Relaxed structures from a DFT study of Sb on O's site at the inversion domain boundary of the type IDB* on (10-10) in ZnO (P63mc)

They can include metastable forms and reference structures, such as a clean host or a free molecule. Learned potentials proposed many of the starting structures, and made any amorphous part.

A guest at one site (O143SbZn144, charge -1), relaxed in r2SCAN:
288
Lattice="9.7068 0 0 0 10.4233 0 0 0 33.7427" pbc="T T T"
O 6.47 3.154 0.841
Zn 6.47 5.124 0.844
O 3.237 8.363 0.821
O 6.47 8.361 0.793
O 9.703 8.364 0.821
Zn 0.012 10.342 0.838
Zn 3.222 10.342 0.838
Zn 6.47 10.335 0.768
O 0.007 3.152 0.853
O 3.226 3.152 0.853
Zn 0.002 5.126 0.861
Zn 3.232 5.126 0.861
O 4.87 0.561 1.678
O 8.07 0.562 1.677
Zn 4.863 7.719 1.739
Zn 8.077 7.719 1.739
O 1.617 0.539 1.763
Zn 1.617 2.511 1.815
Zn 4.85 2.534 1.797
Zn 8.09 2.534 1.797
O 4.858 5.747 1.769
O 8.083 5.747 1.769
O 1.617 5.758 1.774
Zn 1.617 7.736 1.758
Zn 4.909 10.334 3.526
Zn 8.031 10.334 3.526
O 1.617 8.387 3.601
O 4.882 8.363 3.581
O 8.059 8.363 3.58
O 1.617 3.115 3.674
O 4.852 3.144 3.654
O 8.089 3.144 3.654
Zn 1.617 5.086 3.652
Zn 4.867 5.114 3.658
Zn 8.074 5.114 3.658
Zn 1.617 10.372 3.682
O 3.322 0.567 4.434
O 9.618 0.567 4.434
O 6.47 0.548 4.53
O 3.235 5.737 4.533
O 9.705 5.737 4.533
Zn 3.242 7.7 4.472
Zn 9.698 7.7 4.472
Zn 6.47 2.528 4.602
O 6.47 5.762 4.594
Zn 6.47 7.734 4.574
Zn 3.237 2.537 4.664
Zn 9.704 2.537 4.664
Zn 3.585 10.215 6.229
Zn 9.355 10.215 6.228
O 3.354 8.217 6.33
O 9.587 8.216 6.329
O 6.471 8.398 6.425
Zn 6.47 10.372 6.423
O 6.471 3.184 6.452
O 3.25 3.32 6.467
O 9.692 3.321 6.466
Zn 6.471 5.15 6.492
Zn 3.244 5.298 6.474
Zn 9.698 5.299 6.474
O 4.953 0.607 7.384
O 7.988 0.607 7.384
Zn 4.826 2.619 7.377
Zn 8.116 2.619 7.376
O 4.884 5.766 7.441
O 8.058 5.766 7.441
O 1.617 5.867 7.4
Zn 4.89 7.782 7.403
Zn 8.051 7.782 7.403
Zn 1.617 7.95 7.378
Zn 1.617 2.8 7.475
Sb 1.616 0.267 7.562
Zn 4.813 0.634 9.352
Zn 8.132 0.634 9.351
O 4.849 2.675 9.361
O 8.096 2.675 9.361
Zn 1.619 5.835 9.376
Zn 4.864 5.889 9.399
Zn 8.08 5.889 9.399
O 1.619 7.822 9.421
O 4.849 7.926 9.366
O 8.095 7.926 9.367
O 1.619 2.911 9.518
Zn 1.619 0.911 9.908
O 6.472 0.091 10.291
Zn 6.472 3.273 10.252
Zn 3.316 3.351 10.341
Zn 9.629 3.351 10.341
O 3.263 5.318 10.333
O 6.472 5.264 10.319
O 9.682 5.318 10.333
Zn 6.472 8.541 10.266
Zn 0.034 8.561 10.26
Zn 3.204 8.561 10.26
O 3.322 0.102 10.513
O 9.622 0.103 10.514
Zn 6.472 0.716 12.145
O 3.251 2.715 12.231
O 6.472 2.698 12.168
O 9.694 2.715 12.231
Zn 6.472 5.936 12.162
Zn 0.001 5.967 12.177
Zn 3.237 5.967 12.177
O 3.241 7.933 12.182
O 6.472 7.909 12.159
O 9.704 7.933 12.181
Zn 3.293 0.744 12.34
Zn 9.651 0.744 12.34
Zn 4.881 3.344 13.117
Zn 8.063 3.344 13.117
Zn 1.619 3.353 13.108
O 1.619 5.326 13.115
O 4.858 5.317 13.117
O 8.087 5.317 13.117
Zn 4.863 8.539 13.09
Zn 8.082 8.539 13.09
Zn 1.619 8.553 13.088
O 1.619 0.11 13.177
O 4.917 0.087 13.193
O 8.028 0.087 13.193
Zn 1.619 0.738 15.025
Zn 4.878 0.733 15.027
Zn 8.066 0.733 15.027
O 1.619 2.713 14.994
O 4.863 2.709 14.999
O 8.082 2.709 14.999
Zn 1.619 5.948 14.969
Zn 4.856 5.942 14.971
Zn 8.089 5.942 14.97
O 1.619 7.923 14.979
O 4.858 7.915 14.981
O 8.087 7.915 14.981
O 3.244 0.098 15.937
O 9.701 0.098 15.937
Zn 3.239 3.338 15.903
Zn 6.472 3.341 15.923
Zn 9.706 3.338 15.903
O 0.001 5.313 15.911
O 3.237 5.313 15.911
O 6.472 5.313 15.918
Zn 3.239 8.545 15.892
Zn 6.472 8.538 15.903
Zn 9.705 8.545 15.892
O 6.472 0.087 15.976
Zn 3.239 0.722 17.79
Zn 6.472 0.724 17.817
Zn 9.706 0.722 17.79
O 0 2.699 17.78
O 3.238 2.699 17.78
O 6.472 2.7 17.794
Zn 0.001 5.935 17.767
Zn 3.237 5.935 17.767
Zn 6.472 5.933 17.774
O 0.001 7.91 17.771
O 3.237 7.91 17.772
O 6.472 7.906 17.782
O 1.619 0.086 18.716
O 4.849 0.084 18.729
O 8.095 0.084 18.729
Zn 1.619 3.325 18.695
Zn 4.85 3.327 18.703
Zn 8.094 3.327 18.703
O 1.619 5.3 18.703
O 4.852 5.301 18.707
O 8.092 5.301 18.707
Zn 1.619 8.534 18.689
Zn 4.853 8.533 18.694
Zn 8.092 8.533 18.694
Zn 1.619 0.705 20.576
Zn 4.852 0.706 20.586
Zn 8.092 0.706 20.586
O 1.619 2.682 20.566
O 4.853 2.682 20.572
O 8.091 2.682 20.572
Zn 1.619 5.917 20.566
Zn 4.854 5.917 20.57
Zn 8.09 5.917 20.569
O 1.619 7.892 20.561
O 4.854 7.892 20.566
O 8.09 7.892 20.565
O 0.004 0.068 21.504
O 3.233 0.068 21.504
O 6.472 0.069 21.504
Zn 0.003 3.311 21.484
Zn 3.234 3.311 21.484
Zn 6.472 3.311 21.485
O 0.002 5.282 21.496
O 3.235 5.282 21.496
O 6.472 5.282 21.496
Zn 0.002 8.52 21.479
Zn 3.235 8.52 21.479
Zn 6.472 8.52 21.479
O 0.001 2.653 23.349
O 3.236 2.653 23.349
O 0 7.863 23.344
O 3.236 7.863 23.344
O 6.472 7.863 23.345
Zn 0.001 0.675 23.377
Zn 3.236 0.675 23.377
Zn 6.472 0.675 23.378
O 6.472 2.653 23.35
Zn 0 5.885 23.373
Zn 3.236 5.885 23.373
Zn 6.472 5.885 23.374
Zn 1.618 8.457 24.248
Zn 4.854 8.457 24.249
Zn 8.09 8.457 24.249
O 1.618 0.061 24.275
O 4.853 0.061 24.276
O 8.09 0.061 24.276
Zn 1.618 3.246 24.256
Zn 4.854 3.246 24.256
Zn 8.09 3.246 24.256
O 1.618 5.274 24.277
O 4.854 5.274 24.277
O 8.09 5.274 24.277
O 1.617 3.182 26.219
O 4.853 3.182 26.22
O 8.088 3.182 26.22
Zn 1.617 5.208 26.243
Zn 4.853 5.208 26.244
Zn 8.088 5.208 26.244
O 1.617 8.391 26.211
O 4.853 8.391 26.213
O 8.089 8.391 26.213
Zn 1.617 10.419 26.239
Zn 4.853 10.42 26.241
Zn 8.088 10.42 26.241
O 0 0.593 27.138
O 3.234 0.593 27.138
O 6.471 0.593 27.141
Zn 0 2.571 27.126
Zn 3.235 2.571 27.126
Zn 6.471 2.571 27.127
O 0 5.802 27.147
O 3.235 5.802 27.147
O 6.471 5.803 27.148
Zn 0 7.78 27.116
Zn 3.234 7.78 27.116
Zn 6.471 7.781 27.117
O 0.001 3.176 28.999
O 3.233 3.176 28.999
O 6.47 3.176 29.002
Zn 0.001 5.147 29.016
Zn 3.233 5.147 29.016
Zn 6.47 5.147 29.016
O 0.002 8.387 28.988
O 3.232 8.387 28.988
O 6.47 8.388 28.99
Zn 0.003 10.36 29.004
Zn 3.231 10.36 29.004
Zn 6.47 10.362 29.009
O 1.617 0.568 29.917
O 4.848 0.569 29.909
O 8.093 0.569 29.909
Zn 1.617 2.544 29.934
Zn 4.851 2.544 29.932
Zn 8.09 2.544 29.932
O 1.617 5.776 29.932
O 4.851 5.776 29.927
O 8.089 5.776 29.928
Zn 1.617 7.752 29.92
Zn 4.85 7.752 29.913
Zn 8.09 7.752 29.913
O 1.617 3.161 31.794
O 4.847 3.161 31.792
O 8.093 3.161 31.792
Zn 1.617 5.135 31.807
Zn 4.848 5.134 31.8
Zn 8.093 5.134 31.801
O 1.617 8.372 31.778
O 4.847 8.374 31.77
O 8.094 8.374 31.77
Zn 1.617 10.349 31.788
Zn 4.84 10.35 31.779
Zn 8.101 10.35 31.779
O 0.004 0.554 32.702
O 3.23 0.554 32.702
O 6.47 0.562 32.653
Zn 0.001 2.53 32.741
Zn 3.232 2.53 32.741
Zn 6.47 2.534 32.728
O -0.001 5.763 32.723
O 3.235 5.762 32.723
O 6.47 5.76 32.709
Zn 0 7.738 32.712
Zn 3.234 7.738 32.712
Zn 6.47 7.733 32.687

A guest at one site (O143SbZn144, charge -1), relaxed in r2SCAN:
288
Lattice="9.7068 0 0 0 10.4233 0 0 0 33.7427" pbc="T T T"
O 0 3.234 0.793
O 3.279 3.238 0.787
O 6.428 3.238 0.787
O 3.244 8.439 0.837
O 6.463 8.439 0.838
Zn 3.251 10.412 0.843
Zn 6.456 10.412 0.843
Zn 0 5.214 0.863
Zn 3.246 5.211 0.866
Zn 6.462 5.211 0.866
O 0 8.438 0.853
Zn 0 10.413 0.858
O 1.63 0.637 1.738
O 8.077 0.637 1.738
Zn 1.651 2.613 1.679
Zn 8.056 2.613 1.679
O 4.854 0.628 1.782
Zn 4.854 2.613 1.806
O 1.624 5.838 1.765
O 4.854 5.843 1.797
O 8.083 5.838 1.765
Zn 1.627 7.807 1.792
Zn 4.854 7.819 1.807
Zn 8.081 7.807 1.792
O 1.675 3.252 3.507
O 8.032 3.252 3.507
Zn 1.684 0.032 3.623
Zn 8.023 0.032 3.623
O 1.685 8.492 3.62
O 8.022 8.492 3.62
Zn 4.854 0.014 3.667
O 4.854 3.239 3.654
Zn 1.577 5.228 3.678
Zn 4.854 5.212 3.687
Zn 8.13 5.228 3.678
O 4.854 8.458 3.655
Zn 0 2.509 4.287
O 0 0.521 4.499
O 0 6.094 4.454
Zn 0 8.063 4.539
O 3.251 0.68 4.6
O 6.456 0.68 4.6
Zn 3.209 2.67 4.613
Zn 6.498 2.67 4.613
O 3.223 5.823 4.598
O 6.484 5.823 4.599
Zn 3.242 7.794 4.606
Zn 6.466 7.794 4.606
Zn 3.311 0.022 6.449
Zn 6.396 0.022 6.449
Zn 0 5.872 6.437
O 3.306 8.49 6.437
O 6.401 8.49 6.437
Zn 0 0.193 6.484
O 3.324 3.246 6.492
O 6.382 3.246 6.492
Zn 3.176 5.222 6.507
Zn 6.531 5.222 6.507
O 0 8.554 6.46
Sb 0 3.408 6.571
O 4.853 5.777 7.399
O 1.71 6.149 7.381
O 7.997 6.149 7.381
Zn 4.854 7.785 7.384
O 1.699 0.357 7.527
O 8.008 0.356 7.527
O 4.854 0.655 7.463
Zn 4.853 2.688 7.49
Zn 1.663 8.162 7.456
Zn 8.044 8.162 7.456
Zn 1.936 2.407 7.618
Zn 7.77 2.407 7.618
Zn 1.608 5.909 9.305
Zn 8.098 5.909 9.305
Zn 4.854 0.634 9.42
Zn 4.853 5.795 9.355
O 4.854 7.824 9.372
O 1.623 7.951 9.437
O 8.084 7.951 9.437
Zn 1.632 0.472 9.496
Zn 8.075 0.472 9.495
O 4.853 2.672 9.454
O 1.705 2.482 9.579
O 8.002 2.482 9.579
Zn 0 3.213 10.194
O 0 5.223 10.23
O 3.207 5.251 10.285
O 6.5 5.251 10.286
Zn 3.28 8.437 10.327
Zn 6.428 8.437 10.327
Zn 3.252 3.276 10.396
Zn 6.455 3.276 10.395
Zn 0 8.435 10.37
O 0 10.404 10.409
O 3.295 10.406 10.388
O 6.412 10.406 10.388
Zn 0 5.818 12.115
Zn 0 0.703 12.22
Zn 3.247 0.664 12.218
Zn 6.46 0.664 12.218
O 0 2.667 12.167
Zn 3.23 5.867 12.158
Zn 6.477 5.867 12.158
O 0 7.796 12.231
O 3.242 7.835 12.214
O 6.465 7.835 12.214
O 3.255 2.634 12.265
O 6.452 2.634 12.265
O 1.617 0.028 13.136
O 8.09 0.028 13.136
Zn 1.604 3.262 13.108
Zn 8.103 3.262 13.108
O 1.614 5.239 13.097
O 8.093 5.239 13.097
O 4.853 5.253 13.105
Zn 1.616 8.474 13.108
Zn 4.854 8.476 13.128
Zn 8.091 8.474 13.108
O 4.854 0.024 13.167
Zn 4.853 3.279 13.175
Zn 1.614 5.879 14.95
Zn 8.093 5.879 14.95
Zn 1.619 0.665 14.987
Zn 4.854 0.668 15.009
Zn 8.088 0.665 14.987
O 1.613 2.641 14.993
O 4.854 2.642 15.039
O 8.094 2.641 14.993
Zn 4.853 5.879 14.966
O 1.619 7.853 14.991
O 4.854 7.851 15.005
O 8.088 7.853 14.991
O 0 0.037 15.923
O 3.23 0.037 15.932
O 6.477 0.037 15.932
Zn 0 3.278 15.908
Zn 3.222 3.278 15.916
Zn 6.485 3.278 15.916
O 0 5.253 15.902
O 3.231 5.254 15.902
O 6.476 5.254 15.902
Zn 0 8.484 15.901
Zn 3.232 8.485 15.909
Zn 6.475 8.485 15.909
Zn 0 0.672 17.776
Zn 3.233 0.674 17.784
Zn 6.474 0.674 17.784
O 0 2.649 17.782
O 3.231 2.649 17.789
O 6.476 2.649 17.789
Zn 0 5.885 17.758
Zn 3.234 5.884 17.76
Zn 6.473 5.884 17.76
O 0 7.86 17.778
O 3.235 7.858 17.784
O 6.472 7.858 17.784
O 1.615 0.043 18.713
O 4.854 0.043 18.712
O 8.092 0.043 18.713
Zn 1.614 3.283 18.701
Zn 4.854 3.281 18.696
Zn 8.093 3.283 18.701
O 1.617 5.258 18.699
O 4.854 5.257 18.696
O 8.091 5.258 18.699
Zn 1.616 8.491 18.697
Zn 4.854 8.491 18.696
Zn 8.091 8.491 18.697
Zn 1.617 0.673 20.573
Zn 4.854 0.674 20.572
Zn 8.09 0.673 20.573
O 1.617 2.649 20.57
O 4.854 2.65 20.567
O 8.09 2.649 20.57
Zn 1.618 5.885 20.561
Zn 4.854 5.884 20.559
Zn 8.089 5.885 20.561
O 1.618 7.861 20.568
O 4.854 7.86 20.568
O 8.09 7.861 20.568
O 0 0.043 21.499
O 3.236 0.043 21.497
O 6.471 0.043 21.497
Zn 0 3.285 21.484
Zn 3.236 3.284 21.481
Zn 6.471 3.284 21.481
O 0 5.256 21.49
O 3.236 5.256 21.489
O 6.471 5.256 21.489
Zn 0 8.494 21.483
Zn 3.236 8.494 21.482
Zn 6.471 8.494 21.482
O 0 2.638 23.348
O 3.236 2.638 23.347
O 6.472 2.638 23.347
O 3.236 7.85 23.35
O 6.472 7.85 23.35
Zn 0 0.66 23.373
Zn 3.236 0.66 23.372
Zn 6.472 0.66 23.372
Zn 0 5.873 23.366
Zn 3.236 5.872 23.365
Zn 6.471 5.872 23.365
O 0 7.85 23.35
O 1.618 0.052 24.273
O 4.854 0.052 24.273
O 8.089 0.052 24.273
Zn 1.618 3.239 24.251
Zn 4.854 3.239 24.25
Zn 8.089 3.239 24.251
O 1.618 5.266 24.269
O 4.854 5.266 24.268
O 8.089 5.266 24.269
Zn 1.618 8.447 24.257
Zn 4.854 8.447 24.257
Zn 8.089 8.447 24.257
Zn 1.616 0.002 26.241
Zn 4.854 0.002 26.241
Zn 8.091 0.002 26.241
O 1.616 3.19 26.212
O 4.854 3.189 26.211
O 8.091 3.19 26.212
Zn 1.617 5.217 26.239
Zn 4.854 5.217 26.238
Zn 8.09 5.217 26.239
O 1.617 8.399 26.22
O 4.854 8.399 26.22
O 8.09 8.399 26.22
O 0 0.605 27.142
O 3.235 0.605 27.137
O 6.472 0.605 27.137
Zn 0 2.584 27.123
Zn 3.234 2.583 27.116
Zn 6.473 2.583 27.116
O 0 5.816 27.142
O 3.235 5.817 27.137
O 6.472 5.817 27.137
Zn 0 7.794 27.133
Zn 3.235 7.794 27.129
Zn 6.472 7.794 27.129
O 0 3.207 28.989
O 3.232 3.208 28.979
O 6.475 3.208 28.979
Zn 0 5.18 29.019
Zn 3.234 5.18 29.014
Zn 6.473 5.18 29.014
O 0 8.417 29
O 3.233 8.416 28.997
O 6.474 8.416 28.997
Zn 0 10.389 29.017
Zn 3.233 10.388 29.012
Zn 6.475 10.388 29.012
O 1.618 0.603 29.924
O 4.854 0.602 29.912
O 8.089 0.603 29.924
Zn 1.62 2.58 29.918
Zn 4.854 2.578 29.9
Zn 8.088 2.58 29.918
O 1.619 5.815 29.927
O 4.854 5.816 29.919
O 8.089 5.815 29.927
Zn 1.617 7.79 29.939
Zn 4.854 7.791 29.929
Zn 8.09 7.79 29.939
O 4.854 3.221 31.743
O 1.623 3.216 31.77
O 8.084 3.216 31.77
Zn 1.62 5.193 31.81
Zn 4.854 5.194 31.8
Zn 8.087 5.193 31.81
O 1.617 8.425 31.793
O 4.854 8.424 31.782
O 8.09 8.425 31.793
Zn 1.619 10.4 31.804
Zn 4.854 10.397 31.789
Zn 8.088 10.4 31.804
O 0 0.61 32.713
O 3.242 0.612 32.705
O 6.466 0.612 32.705
Zn 0 2.586 32.694
Zn 3.251 2.589 32.694
Zn 6.456 2.589 32.694
O 0 5.828 32.715
O 3.24 5.827 32.718
O 6.468 5.827 32.718
Zn 0 7.803 32.743
Zn 3.239 7.8 32.733
Zn 6.468 7.8 32.733

A guest at one site (O143SbZn144, charge -1), relaxed in r2SCAN:
288
Lattice="9.7068 0 0 0 10.4233 0 0 0 33.7427" pbc="T T T"
Zn 3.294 10.38 0.722
Zn 6.413 10.38 0.722
O 3.238 3.188 0.837
O 6.469 3.188 0.837
O 3.264 8.406 0.793
O 6.443 8.406 0.793
O 0 8.451 0.809
Zn 0 0.016 0.876
O 0 3.169 0.87
Zn 0 5.139 0.852
Zn 3.242 5.155 0.852
Zn 6.464 5.155 0.852
O 1.712 0.604 1.632
O 7.995 0.604 1.632
O 4.853 0.594 1.721
O 1.618 5.828 1.713
O 8.089 5.828 1.713
Zn 1.621 7.788 1.695
Zn 8.086 7.788 1.695
Zn 4.853 2.578 1.799
O 4.853 5.788 1.793
Zn 4.853 7.761 1.776
Zn 1.626 2.577 1.857
Zn 8.081 2.577 1.857
Zn 1.908 10.242 3.452
Zn 7.799 10.242 3.452
O 1.701 3.446 3.61
O 8.005 3.446 3.61
Zn 1.657 5.412 3.643
Zn 8.05 5.412 3.643
O 1.704 8.262 3.592
O 8.003 8.262 3.592
O 4.853 8.418 3.622
Zn 4.853 10.394 3.593
O 4.853 3.184 3.662
Zn 4.853 5.146 3.676
O 3.335 0.608 4.589
O 6.371 0.608 4.589
Zn 3.186 2.579 4.571
Zn 6.521 2.579 4.571
Zn 0 3.161 4.615
O 0 5.9 4.625
Zn 3.292 7.779 4.636
Zn 6.415 7.779 4.636
Zn 0 7.969 4.613
Sb 0 0.704 4.673
O 3.287 5.821 4.654
O 6.42 5.821 4.654
Zn 3.209 0.021 6.466
Zn 6.497 0.021 6.466
O 3.213 3.164 6.481
O 6.493 3.164 6.481
Zn 3.244 5.139 6.503
Zn 6.463 5.139 6.503
O 3.254 8.45 6.482
O 6.452 8.45 6.482
O 0 3.427 6.618
Zn 0 5.393 6.56
O 0 8.254 6.609
Zn 0 10.221 6.946
O 4.853 0.561 7.416
Zn 1.569 2.566 7.391
Zn 4.853 2.574 7.363
Zn 8.137 2.566 7.391
O 4.853 5.79 7.424
Zn 1.699 7.812 7.441
Zn 4.853 7.826 7.402
Zn 8.008 7.812 7.441
O 1.683 5.808 7.46
O 8.024 5.808 7.46
O 1.697 0.538 7.608
O 8.01 0.538 7.608
Zn 4.853 0.616 9.363
O 1.618 2.687 9.402
O 4.853 2.653 9.358
O 8.088 2.687 9.402
Zn 1.628 5.833 9.409
Zn 4.853 5.836 9.376
Zn 8.078 5.833 9.409
O 1.629 7.87 9.422
O 4.853 7.868 9.381
O 8.077 7.87 9.422
Zn 1.658 0.676 9.532
Zn 8.048 0.676 9.532
Zn 0 3.285 10.286
Zn 3.253 3.267 10.275
Zn 6.453 3.267 10.275
O 3.25 5.246 10.329
O 6.456 5.246 10.329
O 0 5.264 10.326
Zn 0 8.481 10.288
Zn 3.249 8.48 10.303
Zn 6.457 8.48 10.303
O 0 0.04 10.364
O 3.283 0.029 10.381
O 6.424 0.029 10.381
Zn 0 0.686 12.215
Zn 3.255 0.687 12.218
Zn 6.451 0.687 12.218
O 0 2.658 12.183
O 3.241 2.659 12.178
O 6.466 2.659 12.178
Zn 0 5.9 12.18
Zn 3.24 5.89 12.178
Zn 6.466 5.89 12.178
O 0 7.872 12.188
O 3.241 7.861 12.194
O 6.465 7.861 12.194
O 1.624 0.051 13.129
O 8.082 0.051 13.129
Zn 1.621 3.287 13.089
Zn 4.853 3.288 13.1
Zn 8.086 3.287 13.089
O 1.618 5.263 13.111
O 4.853 5.261 13.122
O 8.088 5.263 13.111
Zn 1.62 8.497 13.095
Zn 4.853 8.493 13.111
Zn 8.086 8.497 13.095
O 4.853 0.043 13.161
Zn 1.619 0.684 14.981
Zn 4.853 0.686 15.004
Zn 8.087 0.684 14.981
O 1.619 2.66 14.971
O 4.853 2.661 14.98
O 8.087 2.66 14.971
Zn 1.618 5.894 14.965
Zn 4.853 5.893 14.975
Zn 8.088 5.894 14.965
O 1.618 7.869 14.976
O 4.853 7.866 14.989
O 8.088 7.869 14.976
O 0 0.051 15.909
O 3.231 0.05 15.92
O 6.475 0.05 15.92
Zn 0 3.288 15.887
Zn 3.233 3.289 15.894
Zn 6.473 3.289 15.894
O 0 5.264 15.901
O 3.233 5.264 15.906
O 6.473 5.264 15.906
Zn 0 8.498 15.891
Zn 3.233 8.498 15.897
Zn 6.473 8.498 15.897
Zn 0 0.68 17.766
Zn 3.233 0.681 17.775
Zn 6.473 0.681 17.775
O 0 2.656 17.761
O 3.235 2.656 17.766
O 6.471 2.656 17.766
Zn 0 5.89 17.76
Zn 3.234 5.891 17.764
Zn 6.472 5.891 17.764
O 0 7.866 17.763
O 3.234 7.865 17.768
O 6.472 7.865 17.768
O 1.615 0.046 18.698
O 4.853 0.047 18.698
O 8.091 0.046 18.698
Zn 1.616 3.284 18.685
Zn 4.853 3.284 18.686
Zn 8.09 3.284 18.685
O 1.616 5.259 18.693
O 4.853 5.259 18.693
O 8.09 5.259 18.693
Zn 1.616 8.494 18.686
Zn 4.853 8.494 18.686
Zn 8.09 8.494 18.686
Zn 1.617 0.67 20.561
Zn 4.853 0.67 20.562
Zn 8.089 0.67 20.561
O 1.617 2.646 20.552
O 4.853 2.646 20.553
O 8.089 2.646 20.552
Zn 1.617 5.881 20.558
Zn 4.853 5.881 20.559
Zn 8.089 5.881 20.558
O 1.617 7.856 20.552
O 4.853 7.857 20.552
O 8.089 7.856 20.552
O 0 0.036 21.479
O 3.235 0.036 21.48
O 6.471 0.036 21.48
Zn 0 3.277 21.472
Zn 3.235 3.276 21.473
Zn 6.471 3.276 21.473
O 0 5.248 21.481
O 3.235 5.248 21.481
O 6.471 5.248 21.481
Zn 0 8.487 21.469
Zn 3.235 8.487 21.47
Zn 6.471 8.487 21.47
O 0 2.626 23.334
O 3.235 2.626 23.336
O 6.471 2.626 23.336
O 0 7.834 23.33
O 3.236 7.834 23.332
O 6.47 7.834 23.332
Zn 0 0.648 23.356
Zn 3.236 0.648 23.359
Zn 6.471 0.648 23.359
Zn 0 5.856 23.36
Zn 3.236 5.856 23.362
Zn 6.471 5.856 23.362
O 1.617 0.034 24.25
O 8.09 0.034 24.25
Zn 1.617 3.22 24.247
Zn 4.853 3.22 24.248
Zn 8.089 3.22 24.247
Zn 1.617 8.43 24.238
Zn 4.853 8.432 24.24
Zn 8.089 8.43 24.238
O 4.853 0.036 24.253
O 1.617 5.249 24.261
O 4.853 5.248 24.262
O 8.089 5.249 24.261
O 1.616 3.17 26.206
O 4.853 3.169 26.208
O 8.091 3.17 26.206
Zn 1.616 5.195 26.232
Zn 4.853 5.194 26.234
Zn 8.091 5.195 26.232
O 1.615 8.379 26.198
O 4.853 8.38 26.2
O 8.091 8.379 26.198
Zn 1.614 10.408 26.219
Zn 4.853 10.409 26.224
Zn 8.093 10.408 26.219
O 0 0.587 27.117
O 3.231 0.587 27.108
O 6.475 0.587 27.108
Zn 0 2.565 27.124
Zn 3.233 2.564 27.12
Zn 6.473 2.564 27.12
O 0 5.795 27.133
O 3.234 5.795 27.128
O 6.472 5.795 27.128
Zn 0 7.773 27.113
Zn 3.233 7.773 27.107
Zn 6.473 7.773 27.107
O 0 3.184 28.989
O 3.229 3.183 28.986
O 6.477 3.183 28.986
Zn 0 5.155 29.012
Zn 3.231 5.153 29.006
Zn 6.476 5.153 29.006
O 0 8.394 28.978
O 3.23 8.394 28.971
O 6.477 8.394 28.971
Zn 0 10.367 28.991
Zn 3.222 10.367 28.982
Zn 6.484 10.367 28.982
O 4.853 0.586 29.847
O 1.613 0.58 29.897
O 8.093 0.58 29.897
Zn 1.615 2.556 29.935
Zn 4.853 2.559 29.919
Zn 8.092 2.556 29.935
O 1.618 5.79 29.919
O 4.853 5.787 29.905
O 8.089 5.79 29.919
Zn 1.617 7.766 29.915
Zn 4.853 7.76 29.891
Zn 8.09 7.766 29.915
O 4.853 8.392 31.742
Zn 4.853 10.366 31.707
O 1.61 3.189 31.788
O 4.853 3.188 31.771
O 8.097 3.189 31.788
Zn 1.615 5.163 31.802
Zn 4.853 5.158 31.786
Zn 8.092 5.163 31.802
O 1.619 8.398 31.768
O 8.088 8.398 31.768
Zn 1.604 10.377 31.78
Zn 8.103 10.377 31.779
O 3.254 0.597 32.613
O 6.452 0.597 32.613
O 0 0.586 32.698
Zn 3.235 2.57 32.729
Zn 6.472 2.57 32.729
O 0 5.799 32.713
O 3.241 5.787 32.707
O 6.465 5.787 32.707
Zn 0 7.777 32.714
Zn 3.244 7.759 32.691
Zn 6.463 7.759 32.691
Zn 0 2.559 32.754
